Relaxed crystal structures

CoRuGa (P63/mmc), relaxed in OFR2:
{"group": "P6_3/mmc", "cell": {"a": 4.104, "c": 5.174}, "sites": [["Ru", "2a", 0, 0, 0], ["Co", "2c", "1/3", "2/3", 0.25], ["Ga", "2d", "1/3", "2/3", 0.75]]}
